Relaxed surfaces of ScNi2 (Fd-3m)

Miller indices refer to the conventional cell with roughly a = 6.9 Å. A slab's termination, or an adsorbate's site, needn't be the most stable one. Unless it was free, the lattice is the bulk crystal's, which may come from another functional.

A (310) slab (40 Ni and 20 Sc atoms), relaxed in r2SCAN:
60
Lattice="6.8482 0 0 0 10.828 0 0 0 25.728" pbc="T T F"
Ni 3.564 5.367 7.733
Sc 6.123 4.444 8.053
Sc 4.161 9.815 8.092
Ni 5.4 1.593 8.209
Ni 4.93 7.177 8.153
Ni 3.533 3.232 8.649
Ni 6.725 8.795 8.674
Sc 1.113 1.972 8.826
Sc 2.287 7.392 8.813
Ni 1.694 4.706 9.046
Ni 1.712 10.149 9.122
Ni 3.492 1.033 9.607
Ni 6.775 6.511 9.581
Sc 6.027 0.046 10.212
Ni 5.171 2.708 10.202
Sc 4.238 5.469 10.16
Ni 5.108 8.152 10.236
Ni 6.825 4.341 10.679
Ni 3.415 9.736 10.718
Ni 1.705 0.55 11.216
Sc 2.54 3.22 11.199
Ni 1.703 5.949 11.181
Sc 0.87 8.63 11.212
Ni 0.02 2.189 11.791
Ni 3.399 7.586 11.797
Sc 4.269 1.078 12.344
Ni 5.15 3.792 12.336
Sc 5.971 6.492 12.322
Ni 5.09 9.221 12.374
Ni 6.833 0.014 12.878
Ni 3.408 5.4 12.85
Ni 1.726 1.622 13.392
Sc 0.845 4.336 13.384
Ni 1.666 7.021 13.354
Sc 2.547 9.75 13.406
Ni 3.444 3.225 13.937
Ni 6.823 8.655 13.931
Sc 5.964 2.194 14.529
Ni 5.129 4.864 14.512
Sc 4.294 7.611 14.516
Ni 5.127 10.293 14.547
Ni 3.401 1.073 15.049
Ni 6.839 6.506 15.01
Ni 1.747 2.706 15.526
Sc 2.603 5.368 15.516
Ni 1.684 8.09 15.492
Sc 0.813 10.773 15.568
Ni 0.067 4.381 16.121
Ni 3.351 9.731 16.147
Ni 5.136 6.093 16.606
Ni 5.118 0.708 16.682
Sc 4.537 3.442 16.902
Sc 5.711 8.85 16.915
Ni 0.109 2.182 17.079
Ni 3.3 7.447 17.054
Ni 1.976 3.821 17.519
Sc 0.737 6.427 17.636
Ni 1.506 9.065 17.575
Sc 2.699 0.97 17.675
Ni 0.14 0.047 17.995

A (311) slab (20 Ni and 10 Sc atoms), relaxed in r2SCAN with the first 11 atoms held:
30
Lattice="4.8424 0 0 -2.4212 8.0302 0 0 0 24.4498" pbc="T T F"
Ni 1.211 0.365 10.547
Ni 0 4.38 10.547
Ni 2.421 4.38 10.547
Sc 1.211 6.935 10.805
Ni 1.211 2.555 11.58
Sc -1.211 6.205 12.354
Ni 0 0.73 12.612
Ni 2.421 0.73 12.612
Ni 1.211 4.745 12.612
Sc 3.632 3.285 12.87
Ni 1.211 6.935 13.644
Ni 3.632 1.825 7.755
Sc 1.211 5.58 8.18
Ni 3.632 3.98 8.538
Sc 1.211 2.475 8.629
Ni 0.035 7.992 8.602
Ni 2.386 7.992 8.602
Ni -1.211 6.187 9.513
Sc 3.632 1.84 10.293
Sc 1.211 2.555 14.412
Ni 3.632 1.104 14.647
Ni 0.02 5.11 14.713
Ni 2.401 5.11 14.713
Sc -1.211 7.654 14.908
Ni 3.632 3.306 15.752
Ni 0.051 1.449 16.584
Ni 2.371 1.449 16.584
Sc 1.211 7.035 16.581
Ni -1.211 5.628 16.665
Sc 1.211 3.957 17.003

A (221) slab (72 Ni and 36 Sc atoms), relaxed in r2SCAN:
108
Lattice="4.8424 0 0 0 29.0545 0 0 0 25.1723" pbc="T T F"
Ni 0.012 29.019 7.649
Ni 2.409 29.019 7.649
Sc 1.211 6.753 7.82
Ni 1.211 2.04 8.046
Sc 1.211 21.1 7.986
Ni 1.211 9.557 8.105
Ni 1.211 23.876 8.192
Ni 1.211 16.438 8.296
Sc 1.211 26.591 8.32
Sc 1.211 12.212 8.428
Ni 0.018 4.179 8.62
Ni 2.403 4.179 8.62
Sc 3.632 10.177 8.646
Ni 0.015 18.588 8.813
Ni 2.406 18.588 8.813
Sc 3.632 24.609 8.755
Sc 3.632 1.745 9.071
Ni 3.632 6.121 9.111
Ni 3.632 27.614 9.051
Ni 3.632 13.329 9.201
Sc 3.632 16.166 9.236
Ni 3.632 20.523 9.298
Ni 0.013 8.095 9.711
Ni 2.408 8.095 9.711
Sc 1.211 0.052 9.929
Ni 0.011 22.505 9.86
Ni 2.41 22.505 9.86
Ni 1.211 2.879 10.213
Sc 1.211 14.621 10.185
Ni 1.211 10.135 10.323
Ni 1.211 17.342 10.416
Ni 1.211 24.558 10.376
Sc 1.211 5.661 10.532
Sc 1.211 20.127 10.745
Ni 2.432 26.58 10.829
Ni 4.832 26.58 10.829
Ni 2.429 12.136 10.866
Ni 4.834 12.136 10.866
Sc 3.632 4.011 11.042
Sc 3.632 18.475 11.25
Ni 3.632 28.629 11.328
Ni 3.632 6.9 11.395
Ni 3.632 14.149 11.474
Ni 3.632 21.358 11.584
Sc 3.632 9.737 11.663
Sc 3.632 24.21 11.748
Ni 2.432 1.62 11.88
Ni 4.832 1.62 11.88
Ni 2.43 16.13 12.11
Ni 4.834 16.13 12.11
Sc 1.211 8.115 12.23
Sc 1.211 22.608 12.413
Ni 1.211 3.638 12.487
Ni 1.211 10.895 12.586
Ni 1.211 25.423 12.586
Ni 1.211 18.153 12.685
Sc 1.211 28.237 12.759
Sc 1.211 13.676 12.942
Ni 2.43 5.661 13.063
Ni 4.834 5.661 13.063
Ni 2.432 20.171 13.293
Ni 4.832 20.171 13.293
Sc 3.632 26.636 13.424
Sc 3.632 12.054 13.51
Ni 3.632 0.433 13.589
Ni 3.632 7.642 13.698
Ni 3.632 14.891 13.777
Ni 3.632 22.217 13.845
Sc 3.632 3.315 13.923
Sc 3.632 17.78 14.131
Ni 2.429 9.655 14.306
Ni 4.834 9.655 14.306
Ni 2.432 24.266 14.343
Ni 4.832 24.266 14.343
Sc 1.211 1.664 14.427
Sc 1.211 16.13 14.64
Ni 1.211 4.449 14.756
Ni 1.211 11.656 14.85
Ni 1.211 26.288 14.796
Sc 1.211 7.17 14.988
Ni 1.211 18.912 14.959
Sc 1.211 21.739 15.243
Ni 0.011 28.34 15.313
Ni 2.41 28.34 15.313
Ni 0.013 13.696 15.462
Ni 2.408 13.696 15.462
Ni 3.632 1.268 15.874
Sc 3.632 5.625 15.936
Ni 3.632 8.462 15.971
Ni 3.632 15.67 16.061
Sc 3.632 20.046 16.101
Ni 3.632 23.231 16.121
Ni 0.015 3.203 16.359
Ni 2.406 3.203 16.359
Sc 3.632 26.236 16.418
Sc 3.632 11.614 16.527
Ni 0.018 17.612 16.552
Ni 2.403 17.612 16.552
Sc 1.211 9.579 16.744
Ni 1.211 5.353 16.877
Sc 1.211 24.254 16.852
Ni 1.211 26.969 16.98
Ni 1.211 12.234 17.068
Ni 1.211 19.751 17.126
Sc 1.211 0.691 17.186
Sc 1.211 15.038 17.352
Ni 0.012 21.826 17.524
Ni 2.409 21.826 17.524

A (511) slab (64 Ni and 32 Sc atoms), relaxed in r2SCAN:
96
Lattice="9.6848 0 0 -2.4212 12.581 0 0 0 25.4435" pbc="T T F"
Ni 6.052 11.527 7.684
Sc -1.183 10.59 8.011
Sc 3.602 10.599 8.009
Ni 8.474 1.556 8.262
Sc 1.221 5.401 8.274
Sc 6.041 5.412 8.265
Ni 0.048 8.066 8.316
Ni 2.371 8.076 8.31
Ni 4.883 8.079 8.278
Ni 7.225 8.068 8.285
Ni 3.632 1.64 8.36
Ni 3.636 3.927 8.789
Ni 8.472 3.867 8.786
Sc 1.203 2.331 9.033
Sc 6.06 2.342 9.042
Ni 3.645 6.333 9.36
Ni 8.462 6.313 9.355
Ni 0.054 12.452 9.427
Ni 2.368 12.457 9.43
Ni 4.849 12.496 9.444
Ni 7.257 12.493 9.442
Sc 6.052 9.988 9.699
Sc 1.211 9.982 9.763
Ni -1.218 8.608 10.192
Ni 3.639 8.616 10.182
Sc 1.206 7.197 10.616
Sc 6.058 7.207 10.607
Ni 0.013 4.701 10.671
Ni 2.406 4.713 10.68
Ni 4.861 4.708 10.685
Ni 7.249 4.696 10.676
Sc 8.477 2.142 10.817
Sc 3.629 2.178 10.838
Ni -1.211 10.929 10.8
Ni 3.632 10.931 10.801
Ni 1.228 0.699 11.331
Ni 6.036 0.704 11.333
Sc 1.211 11.936 11.92
Sc 6.052 11.921 11.919
Ni 1.211 3.048 11.966
Ni 6.053 3.051 11.974
Sc 3.636 6.745 12.249
Ni -0.006 9.302 12.162
Ni 2.427 9.294 12.154
Ni 4.839 9.297 12.155
Ni 7.268 9.305 12.164
Sc -1.215 6.754 12.269
Ni 1.203 5.356 12.721
Ni 6.061 5.361 12.722
Sc 3.627 3.972 13.195
Sc 8.479 3.963 13.175
Ni -0.004 1.412 13.279
Ni 2.425 1.421 13.288
Ni 4.837 1.423 13.29
Ni 7.27 1.415 13.281
Ni 1.21 7.666 13.47
Ni 6.053 7.669 13.477
Sc -1.21 11.378 13.525
Sc 3.631 11.362 13.523
Ni 1.228 10.013 14.111
Ni 6.035 10.018 14.112
Sc 3.634 8.539 14.606
Sc -1.213 8.575 14.627
Ni 1.21 12.367 14.643
Ni 6.054 12.37 14.644
Sc 1.206 3.51 14.837
Sc 6.058 3.52 14.827
Ni 0.015 6.021 14.767
Ni 2.403 6.009 14.758
Ni 4.858 6.004 14.764
Ni 7.251 6.017 14.773
Ni 3.625 2.101 15.262
Ni 8.481 2.109 15.252
Sc 1.212 0.73 15.745
Sc 6.052 0.735 15.68
Ni -0.007 10.802 15.999
Ni 2.474 10.841 16.013
Ni 4.789 10.846 16.017
Ni 7.27 10.805 16.001
Ni 3.619 4.384 16.084
Ni 8.487 4.404 16.089
Sc 1.204 8.375 16.401
Sc 6.06 8.386 16.41
Ni 3.628 6.79 16.654
Ni -1.208 6.851 16.657
Ni 4.893 2.641 17.133
Ni 7.216 2.651 17.128
Ni 3.632 9.077 17.084
Ni 0.038 2.649 17.159
Ni 2.381 2.638 17.165
Sc 1.222 5.305 17.179
Sc 6.043 5.316 17.169
Ni -1.21 9.161 17.181
Sc 3.661 0.118 17.434
Sc 8.446 0.127 17.433
Ni -1.21 11.771 17.76

A (331) slab (28 Ni and 14 Sc atoms), relaxed in r2SCAN with the first 16 atoms held:
42
Lattice="4.8424 0 0 2.4212 10.5538 0 0 0 25.7012" pbc="T T F"
Sc 6.053 7.499 10.789
Ni 2.421 4.999 11.378
Ni 4.842 4.999 11.378
Ni 6.053 10.276 11.378
Sc 3.632 2.5 11.967
Ni 3.632 6.943 12.163
Sc 1.211 0.833 12.36
Ni 1.211 3.611 12.949
Ni 2.421 8.887 12.949
Ni 4.842 8.887 12.949
Sc 6.053 6.388 13.538
Ni 3.632 0.278 13.734
Sc 3.632 4.721 13.931
Ni 2.421 2.222 14.52
Ni 4.842 2.222 14.52
Ni 3.632 7.499 14.52
Ni 3.632 5.722 7.663
Sc 3.632 10.463 7.816
Ni 1.211 2.658 8.333
Ni 2.435 7.82 8.394
Ni 4.828 7.82 8.394
Sc 6.053 5.339 8.719
Ni 6.053 9.726 9.027
Sc 3.632 3.422 9.053
Ni 2.409 1.097 9.819
Ni 4.854 1.097 9.819
Ni 3.632 6.362 9.843
Sc 3.632 9.146 10.408
Ni 1.211 3.064 10.617
Sc 3.632 10.302 15.1
Ni 1.211 4.151 15.264
Sc 6.053 8.628 15.468
Ni 2.411 6.112 16.05
Ni 4.853 6.112 16.05
Ni 3.632 0.972 16.17
Sc 3.632 3.857 16.816
Ni 3.632 8 16.863
Sc 1.211 1.886 17.105
Ni 2.407 9.899 17.41
Ni 4.857 9.899 17.41
Ni 1.211 4.529 17.524
Sc 6.053 7.276 18.055

A (221) slab (36 Ni and 18 Sc atoms), relaxed in r2SCAN with the first 21 atoms held:
54
Lattice="4.8424 0 0 0 14.5273 0 0 0 24.887" pbc="T T F"
Sc 1.211 5.649 10.589
Ni 0 12.106 10.874
Ni 2.421 12.106 10.874
Sc 3.632 4.035 11.159
Ni 3.632 6.86 11.445
Ni 3.632 14.124 11.445
Sc 3.632 9.685 11.73
Ni 0 1.614 12.015
Ni 2.421 1.614 12.015
Sc 1.211 8.071 12.301
Ni 1.211 3.632 12.586
Ni 1.211 10.895 12.586
Sc 1.211 13.72 12.872
Ni 0 5.649 13.157
Ni 2.421 5.649 13.157
Sc 3.632 12.106 13.442
Ni 3.632 0.404 13.728
Ni 3.632 7.667 13.728
Sc 3.632 3.228 14.013
Ni 0 9.685 14.298
Ni 2.421 9.685 14.298
Ni 0.01 0.015 7.708
Ni 2.411 0.015 7.708
Sc 1.211 6.69 7.868
Ni 1.211 2.055 8.146
Ni 1.211 9.471 8.146
Sc 1.211 12.153 8.335
Ni 0.018 4.159 8.712
Ni 2.403 4.159 8.712
Sc 3.632 10.194 8.743
Ni 3.632 13.162 9.127
Sc 3.632 1.754 9.189
Ni 3.632 6.095 9.17
Ni 0.013 8.061 9.766
Ni 2.409 8.061 9.766
Sc 1.211 0.069 10.028
Ni 1.211 2.867 10.323
Ni 1.211 10.096 10.351
Sc 1.211 1.634 14.567
Ni 1.211 4.435 14.844
Ni 1.211 11.707 14.819
Sc 1.211 7.189 15.073
Ni 0.013 13.757 15.417
Ni 2.408 13.757 15.417
Ni 3.632 1.216 16.015
Sc 3.632 5.601 15.954
Ni 3.632 8.51 15.98
Ni 0.014 3.174 16.447
Ni 2.407 3.174 16.447
Sc 3.632 11.665 16.455
Sc 1.211 9.663 16.739
Ni 1.211 5.335 16.951
Ni 1.211 12.311 17.034
Sc 1.211 0.6 17.293

A (211) slab (32 Ni and 16 Sc atoms), relaxed in r2SCAN with the first 18 atoms held:
48
Lattice="4.8424 0 0 0 11.8615 0 0 0 25.3841" pbc="T T F"
Ni 1.211 1.977 10.945
Sc 1.211 6.425 10.945
Ni 3.632 7.908 10.945
Sc 1.211 9.39 10.945
Ni 0 0 11.644
Ni 2.421 0 11.644
Sc 3.632 2.471 12.343
Ni 1.211 3.954 12.343
Sc 3.632 5.437 12.343
Ni 3.632 9.885 12.343
Ni 0 7.908 13.042
Ni 2.421 7.908 13.042
Ni 3.632 0 13.74
Sc 1.211 1.483 13.74
Ni 1.211 5.931 13.74
Sc 1.211 10.379 13.74
Ni 0 3.954 14.439
Ni 2.421 3.954 14.439
Ni 2.443 0.117 7.621
Ni 4.821 0.117 7.621
Sc 1.211 2.447 8.107
Sc 1.211 5.594 8.125
Ni 3.632 3.81 8.21
Ni 1.211 9.906 8.299
Ni 0.044 7.886 8.954
Ni 2.377 7.886 8.954
Sc 3.632 10.285 9.292
Ni 3.632 5.907 9.486
Ni 1.211 0.01 9.585
Sc 3.632 1.45 9.583
Ni 0.019 3.968 10.218
Ni 2.402 3.968 10.218
Ni 3.632 1.97 15.128
Sc 3.632 6.384 15.138
Ni 1.211 7.936 15.117
Sc 3.632 9.382 15.118
Ni 2.437 11.856 15.844
Ni 4.827 11.856 15.844
Sc 1.211 2.514 16.432
Ni 3.632 3.886 16.59
Ni 1.211 9.925 16.581
Sc 1.211 5.553 16.762
Ni 2.458 7.965 17.112
Ni 4.805 7.965 17.112
Ni 3.632 5.954 17.635
Ni 1.211 0.243 17.823
Sc 3.632 1.568 17.896
Sc 3.632 10.292 17.916

A (310) slab (40 Ni and 20 Sc atoms), relaxed in r2SCAN with the first 24 atoms held:
60
Lattice="6.8482 0 0 0 10.828 0 0 0 25.1866" pbc="T T F"
Sc 0.856 2.166 10.698
Ni 1.712 4.873 10.698
Sc 2.568 7.58 10.698
Ni 1.712 10.287 10.698
Ni 3.424 1.083 11.24
Ni 0 6.497 11.24
Sc 5.992 0 11.781
Ni 5.136 2.707 11.781
Sc 4.28 5.414 11.781
Ni 5.136 8.121 11.781
Ni 0 4.331 12.323
Ni 3.424 9.745 12.323
Ni 1.712 0.541 12.864
Sc 2.568 3.248 12.864
Ni 1.712 5.955 12.864
Sc 0.856 8.662 12.864
Ni 0 2.166 13.405
Ni 3.424 7.58 13.405
Sc 4.28 1.083 13.947
Ni 5.136 3.79 13.947
Sc 5.992 6.497 13.947
Ni 5.136 9.204 13.947
Ni 0 0 14.488
Ni 3.424 5.414 14.488
Ni 4.877 0.542 7.647
Sc 4.113 3.331 7.581
Ni 5.395 5.956 7.647
Sc 6.16 8.745 7.581
Ni 6.717 2.255 8.126
Ni 3.556 7.669 8.126
Sc 2.306 0.876 8.327
Sc 1.118 6.29 8.327
Ni 1.687 3.639 8.585
Ni 1.737 9.053 8.585
Ni 3.484 5.407 9.056
Ni 6.789 10.821 9.056
Ni 5.086 1.634 9.649
Sc 6.019 4.375 9.643
Ni 5.186 7.048 9.649
Sc 4.253 9.789 9.643
Ni 3.427 3.249 10.164
Ni 6.846 8.663 10.164
Ni 1.682 1.595 14.988
Sc 0.825 4.269 15.028
Ni 1.742 7.009 14.988
Sc 2.599 9.683 15.028
Ni 3.361 3.257 15.571
Ni 0.063 8.671 15.571
Ni 5.108 4.983 16.105
Ni 5.165 10.397 16.105
Sc 5.745 2.287 16.319
Sc 4.527 7.701 16.319
Ni 3.343 1.042 16.522
Ni 0.081 6.456 16.522
Ni 1.536 2.602 17.045
Ni 1.888 8.016 17.045
Sc 2.67 5.289 17.161
Sc 0.754 10.703 17.161
Ni 0.09 4.337 17.453
Ni 3.334 9.751 17.453
